Trigonal MgPdO3 from first principles

This crystal was derived from MgNiO3 (R-3; itself a constructed crystal) by replacing Ni by Pd.

How was it computed?
Structure relaxed by r2SCAN in the program VASP. Relaxed separately: the hybrid HSE06 (VASP) and PBEsol (VASP).

Computing times, on virtual CPUs of a shared AMD EPYC server
Method | k-points | One run
r2SCAN (VASP) | 7×7×7 | not given
PBEsol (VASP) | 7×7×7 | not given
TM (VASP) | 7×7×7 | not given
DD-r2SCANH (VASP) | 4×4×4 | not given
HSE06 (VASP) | 3×3×3 | not given
RPA@r2SCAN (VASP) | n/a | not given
PBEsol+DMFT (w2dynamics) | 8×8×8 | 7.3 min on 8 CPUs
One run is the wall time to compute the 10-atom cell from scratch, at fixed geometry with those k-points, plus any analysis of its bands, orbitals and charges, which differs between methods. One run of DD-r2SCANH (VASP) leaves out the run for its permittivity. Semilocal runs correct the energies, forces and stresses of HSE06 (VASP) for a coarse k-mesh, and a single run's time leaves them out. The RPA's time for a cell covers about twenty starts of its program, on the primitive cell and several k-meshes, which count as one run. DMFT's k-points and times are for primitive cells, which can have fewer atoms, and one run covers its bands and all the iterations of its loop.

The HSE06 k-mesh is coarse, which can put its gap about 0.05 eV off.

What does the calculation predict?
Property | Method and value
Band gap (eV) | r2SCAN gives 1.95, HSE06 gives 3.39, PBEsol gives 1.62
Formation energy (eV/atom) | r2SCAN gives −1.556, HSE06 gives −1.362, PBEsol gives −1.448
Volume per atom (Å³) | r2SCAN gives 10.51, HSE06 gives 10.41, PBEsol gives 10.47
Mean static permittivity | PBEsol gives 11.2
Bulk modulus (GPa) | r2SCAN gives 175, PBEsol gives 170
Harmonic-mean electron mass (m_e) | r2SCAN gives 1.901, HSE06 gives 1.670, PBEsol gives 1.986

In r2SCAN the gap is indirect; the valence edge is mainly O p and Pd d; the conduction edge is mainly Pd d and O p. Dynamical mean-field theory (PBEsol+DMFT in w2dynamics; U = 5.2 eV and J = 0.7 eV on Pd d; a static U of 8 eV on O p) describes the paramagnet at 600 K. Such results depend on U and J, and a gap is typically 0.6 eV off. The paramagnet is an insulator, whose states are 48% Pd d just below the gap and 55% just above. It has a gap of about 2.5 eV and no large unscreened d moment.

What is known of its stability?
At 0 K, PBEsol finds no imaginary vibration at the zone centre. The RPA's numerical error is about 5 meV per atom in a crystal with a clear gap and 15 in one without, or at times three times that, so it doesn't resolve smaller differences. In RPA@r2SCAN (VASP), at the r2SCAN geometry, this crystal's formation energy from the elements is −1.484 eV/atom.

Where are the atoms?
The crystal is trigonal (R-3). Its primitive cell in extended XYZ format, in Å:
10
Lattice="2.5677 1.4825 4.6008 -2.5677 1.4825 4.6008 0 -2.9649 4.6008" pbc="T T T"
O -0.737 1.594 5.729
O 0.737 -1.594 8.073
O 1.749 -0.159 5.729
O -1.749 0.159 8.073
O -1.012 -1.435 5.729
O 1.012 1.435 8.073
Mg 0 0 11.858
Mg 0 0 1.945
Pd 0 0 9.083
Pd 0 0 4.719

Mg has 6 O at 2.01 to 2.18 Å; Pd has 6 O at 1.99 to 2.03 Å.